Relaxed structures: Pnma Pt3Ge2(100) on Immm K2PtS2(001)

1 cell of Pt3Ge2(100) on 2 of K2PtS2(001), with [001] along [010]; the film is strained by +2.6% and −4.6% in the plane and +2.3% along its normal. The learned potential PET-MAD placed the film on the substrate, for up to three pairs of terminations. DFT then relaxed up to 6 Å on each side of the interface, with the rest of the substrate held and the rest of the film rigid, and the same atoms of each slab alone.

The interface (16 Ge, 20 K, 34 Pt and 20 S atoms), relaxed in r2SCAN+rVV10:
90
Lattice="0 7.0572 0 -7.2203 0 0 0 0 48" pbc="T T F"
K -5.413 3.534 6.751
K -1.803 3.534 6.751
Pt -5.419 0.002 8.27
Pt -1.809 0.002 8.27
S -3.614 1.531 8.275
S -0.004 1.531 8.275
S -3.614 5.529 8.278
S -0.004 5.529 8.278
K -5.421 3.529 10.163
K -1.811 3.529 10.163
K -7.219 0 11.159
K -3.609 0 11.159
S -5.415 1.993 12.979
S -1.805 1.993 12.979
Pt -3.61 3.529 12.979
Pt 0 3.529 12.979
S -5.415 5.064 12.979
S -1.805 5.064 12.979
K -3.61 0 14.77
K 0 0 14.77
K -5.415 3.529 15.841
K -1.805 3.529 15.841
Pt -5.415 0 17.632
Pt -1.805 0 17.632
S -3.61 1.536 17.632
S 0 1.536 17.632
S -3.61 5.522 17.632
S 0 5.522 17.632
K -5.415 3.529 19.423
K -1.805 3.529 19.423
K -3.61 0 20.495
K 0 0 20.495
S -5.415 1.993 22.286
S -1.805 1.993 22.286
Pt -3.61 3.529 22.286
Pt 0 3.529 22.286
S -5.415 5.064 22.286
S -1.805 5.064 22.286
K -3.609 0.026 24.025
K 0 0.028 24.022
K -5.407 3.475 25.128
K -1.798 3.397 25.244
S -3.58 5.611 26.595
S -0.009 5.612 26.588
Pt -5.404 0.004 27.073
Pt -1.794 0.014 27.118
S -7.202 1.39 27.722
S -3.607 1.388 27.729
K -5.409 3.886 28.31
K -1.787 3.983 28.714
Pt -6.804 1.31 30.079
Pt -3.978 1.383 30.092
Ge -1.779 1.355 31.015
Pt -6.753 4.888 30.985
Pt -4.043 4.865 30.986
Ge -5.415 2.89 31.508
Ge -5.38 6.854 31.464
Ge -1.788 4.918 31.859
Pt -3.134 6.968 32.617
Pt -0.429 6.989 32.618
Pt -3.144 2.836 32.666
Pt -0.442 2.861 32.667
Pt -5.402 2.844 34.24
Pt -5.396 6.765 34.187
Ge -6.976 4.821 34.653
Ge -3.822 4.818 34.652
Ge -3.406 1.299 34.773
Ge -0.171 1.299 34.777
Pt -1.788 3.292 35.026
Pt -1.789 6.327 34.96
Pt -6.802 6.576 36.633
Pt -4.005 6.584 36.637
Pt -6.794 3.099 36.667
Pt -3.998 3.096 36.654
Ge -1.792 6.58 37.72
Ge -5.401 1.296 37.84
Ge -1.789 3.077 37.777
Ge -5.398 4.85 37.885
Pt -3.218 1.286 38.926
Pt -0.363 1.28 38.925
Pt -3.215 4.854 38.941
Pt -0.36 4.851 38.946
Pt -5.398 0.998 40.64
Pt -5.398 5.14 40.655
Ge -6.963 3.061 40.799
Ge -3.832 3.062 40.802
Ge -3.312 6.593 40.986
Ge -0.261 6.597 40.979
Pt -1.791 1.608 41.263
Pt -1.79 4.518 41.269

The strained slab of Pnma Pt3Ge2(100) alone (16 Ge and 24 Pt atoms), relaxed in r2SCAN+rVV10:
40
Lattice="0 7.0572 0 -7.2203 0 0 0 0 24" pbc="T T F"
Pt -6.755 1.32 6.678
Pt -4.037 1.322 6.678
Pt -6.751 4.839 6.739
Pt -4.04 4.837 6.74
Ge -1.786 1.319 7.413
Ge -1.785 4.839 7.54
Ge -5.397 3.054 7.694
Ge -5.394 6.633 7.677
Pt -3.146 3.056 8.828
Pt -0.433 3.051 8.822
Pt -3.135 6.635 8.806
Pt -0.43 6.634 8.809
Pt -5.392 6.821 10.325
Pt -5.401 2.853 10.356
Ge -7.011 4.843 10.681
Ge -3.781 4.839 10.683
Ge -3.397 1.317 10.811
Ge -0.174 1.312 10.815
Pt -1.78 3.316 11.195
Pt -1.789 6.361 11.171
Pt -6.798 6.583 12.733
Pt -4.001 6.591 12.737
Pt -6.79 3.106 12.768
Pt -3.994 3.104 12.755
Ge -1.788 6.587 13.82
Ge -5.396 1.303 13.941
Ge -1.785 3.084 13.877
Ge -5.394 4.857 13.985
Pt -3.213 1.293 15.026
Pt -0.359 1.287 15.025
Pt -3.211 4.862 15.041
Pt -0.356 4.858 15.046
Pt -5.394 1.005 16.74
Pt -5.394 5.147 16.756
Ge -6.959 3.068 16.9
Ge -3.828 3.07 16.902
Ge -3.308 6.6 17.086
Ge -0.257 6.604 17.079
Pt -1.787 1.615 17.363
Pt -1.785 4.525 17.37

The interface (16 Ge, 20 K, 34 Pt and 20 S atoms), relaxed in r2SCAN+rVV10:
90
Lattice="0 7.0572 0 -7.2203 0 0 0 0 50.4" pbc="T T F"
K -5.413 3.534 7.502
K -1.803 3.534 7.502
Pt -5.419 0.002 9.021
Pt -1.809 0.002 9.021
S -3.614 1.531 9.026
S -0.004 1.531 9.026
S -3.614 5.529 9.029
S -0.004 5.529 9.029
K -5.421 3.529 10.915
K -1.811 3.529 10.915
K -7.219 0 11.91
K -3.609 0 11.91
S -5.415 1.993 13.73
S -1.805 1.993 13.73
Pt -3.61 3.529 13.73
Pt 0 3.529 13.73
S -5.415 5.064 13.73
S -1.805 5.064 13.73
K -3.61 0 15.521
K 0 0 15.521
K -5.415 3.529 16.592
K -1.805 3.529 16.592
Pt -5.415 0 18.384
Pt -1.805 0 18.384
S -3.61 1.536 18.384
S 0 1.536 18.384
S -3.61 5.522 18.384
S 0 5.522 18.384
K -5.415 3.529 20.175
K -1.805 3.529 20.175
K -3.61 0 21.246
K 0 0 21.246
S -5.415 1.993 23.037
S -1.805 1.993 23.037
Pt -3.61 3.529 23.037
Pt 0 3.529 23.037
S -5.415 5.064 23.037
S -1.805 5.064 23.037
K -3.612 0.015 24.842
K -0.002 0.022 24.839
K -5.419 3.537 25.892
K -1.813 3.537 25.897
S -0.009 5.587 27.65
Pt -5.424 0.043 27.705
Pt -1.814 0.043 27.704
S -3.618 1.547 27.747
S -0.01 1.561 27.724
S -3.619 5.581 27.661
K -5.448 3.636 29.403
K -1.804 3.65 29.435
Pt -3.729 0.949 32.217
Pt -3.725 3.827 32.245
Ge -5.258 5.965 32.463
Ge -2.202 5.963 32.454
Ge -5.817 2.428 32.582
Ge -1.647 2.43 32.612
Pt -0.121 0.3 32.717
Pt -0.118 4.46 32.754
Pt -5.197 0.818 34.533
Pt -2.266 0.804 34.538
Pt -5.137 4.359 34.556
Pt -2.319 4.366 34.558
Ge -0.117 4.354 35.544
Ge -0.12 0.792 35.638
Ge -3.73 2.544 35.707
Ge -3.733 6.127 35.731
Pt -5.968 2.612 36.775
Pt -1.497 2.614 36.777
Pt -5.957 6.074 36.806
Pt -1.5 6.069 36.803
Pt -3.735 2.379 38.348
Pt -3.727 6.27 38.386
Ge -5.373 4.323 38.728
Ge -2.091 4.32 38.729
Ge -5.687 0.789 38.842
Ge -1.771 0.794 38.829
Pt -0.12 2.717 39.179
Pt -0.127 5.931 39.215
Pt -5.093 2.62 40.723
Pt -2.37 2.611 40.717
Pt -5.106 6.023 40.756
Pt -2.367 6.022 40.76
Ge -0.118 2.571 41.856
Ge -0.125 6.06 41.939
Ge -3.733 0.796 41.982
Ge -3.732 4.315 42.133
Pt -5.962 0.814 42.827
Pt -1.501 0.818 42.821
Pt -5.974 4.289 42.918
Pt -1.488 4.281 42.912

The strained slab of Pnma Pt3Ge2(100) alone (16 Ge and 24 Pt atoms), relaxed in r2SCAN+rVV10:
40
Lattice="0 7.0572 0 -7.2203 0 0 0 0 24" pbc="T T F"
Pt -3.744 1.06 6.688
Pt -3.74 3.942 6.699
Ge -5.283 6.055 6.94
Ge -2.198 6.059 6.947
Ge -5.823 2.523 6.955
Ge -1.659 2.519 6.955
Pt -0.128 0.452 7.233
Pt -0.132 4.575 7.268
Pt -5.178 0.792 8.998
Pt -2.301 0.799 8.994
Pt -5.15 4.355 9.001
Pt -2.332 4.35 9.003
Ge -0.131 0.788 10.046
Ge -0.13 4.342 10.008
Ge -3.744 2.549 10.161
Ge -3.74 6.118 10.196
Pt -5.981 2.587 11.226
Pt -1.506 2.588 11.228
Pt -5.971 6.077 11.259
Pt -1.508 6.075 11.253
Pt -3.745 2.382 12.799
Pt -3.738 6.273 12.836
Ge -5.383 4.326 13.178
Ge -2.101 4.322 13.179
Ge -5.697 0.792 13.293
Ge -1.782 0.796 13.279
Pt -0.13 2.72 13.629
Pt -0.138 5.934 13.665
Pt -5.104 2.623 15.173
Pt -2.38 2.614 15.168
Pt -5.117 6.026 15.206
Pt -2.377 6.025 15.21
Ge -0.129 2.574 16.306
Ge -3.744 0.798 16.432
Ge -0.136 6.063 16.389
Ge -3.743 4.317 16.583
Pt -5.973 0.816 17.277
Pt -1.512 0.821 17.271
Pt -5.985 4.292 17.368
Pt -1.499 4.284 17.362
